Relaxed structures from a DFT study of CH3CH(CH3)C(CH3)CH3 adsorbed on Ru(10-15)

They can include metastable forms and reference structures, such as a clean host or a free molecule. Learned potentials proposed many of the starting structures, and made any amorphous part.

A slab (C6H13Ru80), relaxed in rev-vdW-DF2 with the first 40 atoms held:
99
Lattice="12.5651 0 0 -1.1695 10.7792 0 0 0 25" pbc="T T F"
Ru 6.883 0.747 6
Ru 6.591 3.442 6
Ru 6.299 6.136 6
Ru 6.006 8.831 6
Ru 0.308 0.034 6.134
Ru 0.016 2.728 6.134
Ru -0.276 5.423 6.134
Ru -0.569 8.118 6.134
Ru 4.544 1.856 6.803
Ru 4.252 4.551 6.803
Ru 3.96 7.246 6.803
Ru 3.667 9.941 6.803
Ru 10.535 1.143 6.937
Ru 10.242 3.838 6.937
Ru 9.95 6.533 6.937
Ru 9.657 9.227 6.937
Ru 2.498 0.271 7.607
Ru 2.205 2.966 7.607
Ru 1.913 5.661 7.607
Ru 1.621 8.355 7.607
Ru 8.196 2.252 7.741
Ru 7.903 4.947 7.741
Ru 7.611 7.642 7.741
Ru 7.318 10.337 7.741
Ru 0.159 1.381 8.411
Ru -0.134 4.075 8.411
Ru -0.426 6.77 8.411
Ru -0.718 9.465 8.411
Ru 6.149 0.667 8.544
Ru 5.857 3.362 8.544
Ru 5.564 6.057 8.544
Ru 5.272 8.752 8.544
Ru 10.385 2.49 9.214
Ru 10.092 5.185 9.214
Ru 9.8 7.88 9.214
Ru 9.508 10.574 9.214
Ru 3.81 1.777 9.348
Ru 3.518 4.471 9.348
Ru 3.225 7.166 9.348
Ru 2.933 9.861 9.348
Ru 8.347 0.905 10.006
Ru 8.055 3.602 10.005
Ru 7.764 6.296 10.01
Ru 7.472 8.99 10.009
Ru 1.767 0.191 10.111
Ru 1.473 2.887 10.115
Ru 1.18 5.579 10.112
Ru 0.889 8.275 10.117
Ru 6.002 2.016 10.794
Ru 5.711 4.709 10.794
Ru 5.416 7.404 10.793
Ru 5.126 10.101 10.795
Ru 11.971 1.306 10.94
Ru 11.387 6.698 10.94
Ru 11.096 9.38 10.948
Ru 11.682 3.989 10.95
Ru 3.929 0.424 11.646
Ru 3.634 3.12 11.646
Ru 3.343 5.818 11.646
Ru 3.048 8.51 11.646
Ru 9.645 2.41 11.709
Ru 9.339 5.099 11.731
Ru 9.043 7.795 11.741
Ru 8.755 10.496 11.73
Ru 1.588 1.545 12.319
Ru 1.3 4.219 12.324
Ru 1.003 6.929 12.318
Ru 0.709 9.617 12.323
Ru 7.548 0.815 12.469
Ru 7.255 3.52 12.467
Ru 6.966 6.209 12.471
Ru 6.673 8.906 12.469
Ru 11.956 2.641 13.132
Ru 11.596 5.362 13.115
Ru 11.315 8.046 13.091
Ru 11.01 10.726 13.109
Ru 5.326 1.942 13.229
Ru 5.031 4.636 13.229
Ru 4.738 7.332 13.231
Ru 4.448 10.025 13.231
H 9.379 1.647 14.774
H -0.12 5.271 14.924
H 11.269 0.216 14.968
H 9.413 3.396 15.002
C 11.389 2.406 15.187
C 9.865 2.454 15.344
H 1.512 3.455 15.271
H 10.645 5.023 15.357
H 0.368 0.827 15.454
C 11.849 0.994 15.553
C 11.691 4.909 15.695
C 12.053 3.472 16.094
C 1.008 3.355 16.248
H 9.598 2.316 16.414
H 11.84 5.624 16.519
H 11.577 0.726 16.597
H 1.311 2.395 16.687
H 1.386 4.153 16.905
H 11.608 3.306 17.102

A slab (C6H13Ru80), relaxed in rev-vdW-DF2 with the first 40 atoms held:
99
Lattice="12.5651 0 0 -1.1695 10.7792 0 0 0 25" pbc="T T F"
Ru 6.883 0.747 6
Ru 6.591 3.442 6
Ru 6.299 6.136 6
Ru 6.006 8.831 6
Ru 0.308 0.034 6.134
Ru 0.016 2.728 6.134
Ru -0.276 5.423 6.134
Ru -0.569 8.118 6.134
Ru 4.544 1.856 6.803
Ru 4.252 4.551 6.803
Ru 3.96 7.246 6.803
Ru 3.667 9.941 6.803
Ru 10.535 1.143 6.937
Ru 10.242 3.838 6.937
Ru 9.95 6.533 6.937
Ru 9.657 9.227 6.937
Ru 2.498 0.271 7.607
Ru 2.205 2.966 7.607
Ru 1.913 5.661 7.607
Ru 1.621 8.355 7.607
Ru 8.196 2.252 7.741
Ru 7.903 4.947 7.741
Ru 7.611 7.642 7.741
Ru 7.318 10.337 7.741
Ru 0.159 1.381 8.411
Ru -0.134 4.075 8.411
Ru -0.426 6.77 8.411
Ru -0.718 9.465 8.411
Ru 6.149 0.667 8.544
Ru 5.857 3.362 8.544
Ru 5.564 6.057 8.544
Ru 5.272 8.752 8.544
Ru 10.385 2.49 9.214
Ru 10.092 5.185 9.214
Ru 9.8 7.88 9.214
Ru 9.508 10.574 9.214
Ru 3.81 1.777 9.348
Ru 3.518 4.471 9.348
Ru 3.225 7.166 9.348
Ru 2.933 9.861 9.348
Ru 8.343 0.903 10.007
Ru 8.053 3.604 10.01
Ru 7.764 6.295 10.008
Ru 7.47 8.989 10.007
Ru 1.769 0.195 10.119
Ru 1.471 2.887 10.115
Ru 1.184 5.581 10.117
Ru 0.891 8.276 10.113
Ru 6.002 2.016 10.796
Ru 5.713 4.709 10.794
Ru 5.419 7.406 10.794
Ru 5.127 10.101 10.795
Ru 11.965 1.296 10.932
Ru 11.69 3.973 10.943
Ru 11.389 6.694 10.94
Ru 11.092 9.377 10.939
Ru 3.924 0.428 11.647
Ru 3.348 5.823 11.644
Ru 3.049 8.511 11.646
Ru 9.618 2.404 11.709
Ru 3.632 3.118 11.654
Ru 9.336 5.103 11.736
Ru 9.04 7.796 11.741
Ru 8.748 10.485 11.726
Ru 1.587 1.529 12.322
Ru 1.319 4.247 12.313
Ru 1.001 6.921 12.317
Ru 0.696 9.627 12.322
Ru 7.547 0.818 12.473
Ru 7.258 3.518 12.473
Ru 6.968 6.209 12.471
Ru 6.672 8.906 12.472
Ru 11.609 5.369 13.092
Ru 11.305 8.046 13.086
Ru 11.02 10.709 13.083
Ru 5.325 1.942 13.233
Ru 11.855 2.68 13.169
Ru 5.027 4.638 13.228
Ru 4.738 7.332 13.232
Ru 4.441 10.025 13.23
H 10.497 2.038 14.143
H 11.118 5.045 15.055
C 12.182 3.082 15.249
H 12.039 0.276 15.31
C 10.956 2.212 15.292
H 9.412 3.774 15.443
H 0.342 5.12 15.437
H 10.264 0.164 15.55
H 1.167 1.548 15.544
H 1.747 3.217 15.554
C 11.982 4.546 15.594
C 11.153 0.773 15.77
H 8.835 2.133 15.765
C 0.91 2.569 15.856
C 9.685 2.817 15.906
H 11.684 4.695 16.652
H 11.338 0.749 16.857
H 0.856 2.588 16.964
H 9.835 2.971 16.987

A slab (C6H13Ru80), relaxed in rev-vdW-DF2 with the first 40 atoms held:
99
Lattice="12.5651 0 0 -1.1695 10.7792 0 0 0 25" pbc="T T F"
Ru 6.883 0.747 6
Ru 6.591 3.442 6
Ru 6.299 6.136 6
Ru 6.006 8.831 6
Ru 0.308 0.034 6.134
Ru 0.016 2.728 6.134
Ru -0.276 5.423 6.134
Ru -0.569 8.118 6.134
Ru 4.544 1.856 6.803
Ru 4.252 4.551 6.803
Ru 3.96 7.246 6.803
Ru 3.667 9.941 6.803
Ru 10.535 1.143 6.937
Ru 10.242 3.838 6.937
Ru 9.95 6.533 6.937
Ru 9.657 9.227 6.937
Ru 2.498 0.271 7.607
Ru 2.205 2.966 7.607
Ru 1.913 5.661 7.607
Ru 1.621 8.355 7.607
Ru 8.196 2.252 7.741
Ru 7.903 4.947 7.741
Ru 7.611 7.642 7.741
Ru 7.318 10.337 7.741
Ru 0.159 1.381 8.411
Ru -0.134 4.075 8.411
Ru -0.426 6.77 8.411
Ru -0.718 9.465 8.411
Ru 6.149 0.667 8.544
Ru 5.857 3.362 8.544
Ru 5.564 6.057 8.544
Ru 5.272 8.752 8.544
Ru 10.385 2.49 9.214
Ru 10.092 5.185 9.214
Ru 9.8 7.88 9.214
Ru 9.508 10.574 9.214
Ru 3.81 1.777 9.348
Ru 3.518 4.471 9.348
Ru 3.225 7.166 9.348
Ru 2.933 9.861 9.348
Ru 8.348 0.908 10.011
Ru 8.057 3.602 10.008
Ru 7.763 6.295 10.015
Ru 7.471 8.993 10.018
Ru 1.768 0.192 10.114
Ru 1.476 2.887 10.114
Ru 1.179 5.578 10.113
Ru 0.889 8.28 10.114
Ru 5.999 2.015 10.792
Ru 5.707 4.715 10.791
Ru 5.399 7.407 10.798
Ru 5.131 10.099 10.786
Ru 11.97 1.3 10.934
Ru 11.675 3.994 10.935
Ru 11.38 6.688 10.936
Ru 11.089 9.383 10.936
Ru 3.331 5.812 11.616
Ru 3.044 8.501 11.626
Ru 3.927 0.423 11.651
Ru 9.628 2.409 11.744
Ru 3.633 3.121 11.653
Ru 9.333 5.102 11.744
Ru 9.037 7.798 11.743
Ru 8.751 10.497 11.748
Ru 1.582 1.534 12.326
Ru 1.28 4.227 12.329
Ru 0.984 6.925 12.317
Ru 0.697 9.617 12.328
Ru 7.552 0.824 12.468
Ru 7.256 3.518 12.469
Ru 6.97 6.206 12.468
Ru 6.692 8.917 12.459
Ru 11.885 2.653 13.081
Ru 11.596 5.35 13.082
Ru 11.306 8.041 13.084
Ru 11.011 10.739 13.08
Ru 5.322 1.95 13.227
Ru 5.041 4.608 13.223
Ru 4.428 10.046 13.232
Ru 4.705 7.34 13.314
H 3.213 6.976 14.328
H 4.569 9.824 15.309
C 5.062 7.633 15.398
H 4.125 4.957 15.533
C 3.641 7.109 15.451
H 2.56 9.028 15.5
H 6.3 9.407 15.573
H 6.136 5.73 15.698
H 7.149 7.179 15.728
H 2.425 5.352 15.845
C 5.272 9.085 15.787
H 1.579 7.615 15.907
C 3.456 5.697 16.012
C 6.163 6.782 16.013
C 2.579 8.06 16.019
H 5.086 9.25 16.869
H 3.665 5.68 17.094
H 6.1 6.806 17.121
H 2.764 8.235 17.092

A slab (C6H13Ru80), relaxed in rev-vdW-DF2 with the first 40 atoms held:
99
Lattice="12.5651 0 0 -1.1695 10.7792 0 0 0 25" pbc="T T F"
Ru 6.883 0.747 6
Ru 6.591 3.442 6
Ru 6.299 6.136 6
Ru 6.006 8.831 6
Ru 0.308 0.034 6.134
Ru 0.016 2.728 6.134
Ru -0.276 5.423 6.134
Ru -0.569 8.118 6.134
Ru 4.544 1.856 6.803
Ru 4.252 4.551 6.803
Ru 3.96 7.246 6.803
Ru 3.667 9.941 6.803
Ru 10.535 1.143 6.937
Ru 10.242 3.838 6.937
Ru 9.95 6.533 6.937
Ru 9.657 9.227 6.937
Ru 2.498 0.271 7.607
Ru 2.205 2.966 7.607
Ru 1.913 5.661 7.607
Ru 1.621 8.355 7.607
Ru 8.196 2.252 7.741
Ru 7.903 4.947 7.741
Ru 7.611 7.642 7.741
Ru 7.318 10.337 7.741
Ru 0.159 1.381 8.411
Ru -0.134 4.075 8.411
Ru -0.426 6.77 8.411
Ru -0.718 9.465 8.411
Ru 6.149 0.667 8.544
Ru 5.857 3.362 8.544
Ru 5.564 6.057 8.544
Ru 5.272 8.752 8.544
Ru 10.385 2.49 9.214
Ru 10.092 5.185 9.214
Ru 9.8 7.88 9.214
Ru 9.508 10.574 9.214
Ru 3.81 1.777 9.348
Ru 3.518 4.471 9.348
Ru 3.225 7.166 9.348
Ru 2.933 9.861 9.348
Ru 8.347 0.906 10.006
Ru 8.054 3.604 10.006
Ru 7.766 6.297 10.009
Ru 7.468 8.988 10.001
Ru 1.762 0.188 10.114
Ru 1.476 2.882 10.119
Ru 1.183 5.577 10.113
Ru 0.892 8.277 10.117
Ru 6 2.016 10.793
Ru 5.711 4.712 10.792
Ru 5.421 7.405 10.795
Ru 5.126 10.1 10.792
Ru 11.978 1.294 10.949
Ru 11.681 3.996 10.939
Ru 11.384 6.69 10.938
Ru 11.096 9.396 10.957
Ru 3.926 0.428 11.649
Ru 3.633 3.122 11.646
Ru 3.343 5.815 11.645
Ru 3.054 8.506 11.64
Ru 9.621 2.412 11.716
Ru 9.333 5.101 11.744
Ru 9.043 7.804 11.739
Ru 8.748 10.5 11.725
Ru 1.603 1.553 12.316
Ru 1.283 4.225 12.327
Ru 1 6.923 12.319
Ru 0.75 9.588 12.318
Ru 7.546 0.825 12.467
Ru 7.256 3.514 12.469
Ru 6.966 6.211 12.471
Ru 6.673 8.905 12.467
Ru 11.871 2.667 13.097
Ru 11.597 5.362 13.081
Ru 11.32 7.999 13.084
Ru 5.323 1.944 13.231
Ru 5.028 4.637 13.229
Ru 4.739 7.331 13.23
Ru 4.445 10.025 13.228
Ru 11.028 10.77 13.174
H -0.375 10.385 14.494
H 10.168 2.149 14.933
H 8.014 10.77 14.951
C 11.312 0.31 15.103
H 11.984 2.451 15.104
H 8.916 9.261 15.117
H 10.881 8.378 15.348
C 11.107 1.784 15.386
C 8.886 10.309 15.441
C -1.092 10.502 15.493
H 1.196 1.579 15.874
C 11.449 9.065 16.013
H -0.095 8.671 16.113
C 1.011 0.601 16.336
H 1.986 0.106 16.459
H 11.036 2 16.473
H 8.705 10.331 16.535
H 10.954 9.015 16.997
H 0.575 0.756 17.336

A slab (C6H13Ru80), relaxed in rev-vdW-DF2 with the first 40 atoms held:
99
Lattice="12.5651 0 0 -1.1695 10.7792 0 0 0 25" pbc="T T F"
Ru 6.883 0.747 6
Ru 6.591 3.442 6
Ru 6.299 6.136 6
Ru 6.006 8.831 6
Ru 0.308 0.034 6.134
Ru 0.016 2.728 6.134
Ru -0.276 5.423 6.134
Ru -0.569 8.118 6.134
Ru 4.544 1.856 6.803
Ru 4.252 4.551 6.803
Ru 3.96 7.246 6.803
Ru 3.667 9.941 6.803
Ru 10.535 1.143 6.937
Ru 10.242 3.838 6.937
Ru 9.95 6.533 6.937
Ru 9.657 9.227 6.937
Ru 2.498 0.271 7.607
Ru 2.205 2.966 7.607
Ru 1.913 5.661 7.607
Ru 1.621 8.355 7.607
Ru 8.196 2.252 7.741
Ru 7.903 4.947 7.741
Ru 7.611 7.642 7.741
Ru 7.318 10.337 7.741
Ru 0.159 1.381 8.411
Ru -0.134 4.075 8.411
Ru -0.426 6.77 8.411
Ru -0.718 9.465 8.411
Ru 6.149 0.667 8.544
Ru 5.857 3.362 8.544
Ru 5.564 6.057 8.544
Ru 5.272 8.752 8.544
Ru 10.385 2.49 9.214
Ru 10.092 5.185 9.214
Ru 9.8 7.88 9.214
Ru 9.508 10.574 9.214
Ru 3.81 1.777 9.348
Ru 3.518 4.471 9.348
Ru 3.225 7.166 9.348
Ru 2.933 9.861 9.348
Ru 8.348 0.907 10.008
Ru 8.055 3.599 10.01
Ru 7.763 6.297 10.008
Ru 7.47 8.989 10.007
Ru 1.767 0.191 10.113
Ru 1.473 2.886 10.117
Ru 1.182 5.582 10.115
Ru 0.888 8.274 10.112
Ru 6.003 2.017 10.793
Ru 5.712 4.712 10.795
Ru 5.418 7.405 10.795
Ru 5.125 10.098 10.795
Ru 11.972 1.304 10.947
Ru 11.68 3.992 10.943
Ru 11.389 6.684 10.936
Ru 11.097 9.384 10.929
Ru 3.928 0.428 11.646
Ru 3.632 3.121 11.646
Ru 3.341 5.815 11.648
Ru 3.049 8.511 11.646
Ru 9.627 2.408 11.739
Ru 9.338 5.106 11.722
Ru 9.07 7.804 11.719
Ru 8.752 10.489 11.727
Ru 1.583 1.537 12.323
Ru 1.285 4.228 12.325
Ru 0.996 6.933 12.323
Ru 0.713 9.612 12.315
Ru 7.552 0.821 12.47
Ru 7.258 3.516 12.471
Ru 6.964 6.206 12.471
Ru 6.67 8.91 12.47
Ru 11.895 2.655 13.093
Ru 11.594 5.339 13.121
Ru 11.356 8.07 13.13
Ru 11.004 10.745 13.11
Ru 5.322 1.941 13.231
Ru 5.032 4.637 13.23
Ru 4.739 7.332 13.229
Ru 4.447 10.025 13.23
H 10.153 5.491 14.591
H 8.559 7.397 14.731
H 9.645 9.826 15.08
H 11.376 10.47 15.117
C 11.223 8.276 15.263
H 11.842 5.635 15.379
H 0.721 9.019 15.372
C 10.744 5.762 15.517
C 10.657 9.674 15.493
H 0.597 7.275 15.635
C 8.847 7.365 15.797
C 0.09 8.234 15.817
C 10.361 7.186 15.945
H 10.437 5 16.249
H 8.313 6.522 16.26
H 8.485 8.288 16.273
H 10.602 9.94 16.572
H 0.067 8.4 16.915
H 10.596 7.264 17.031
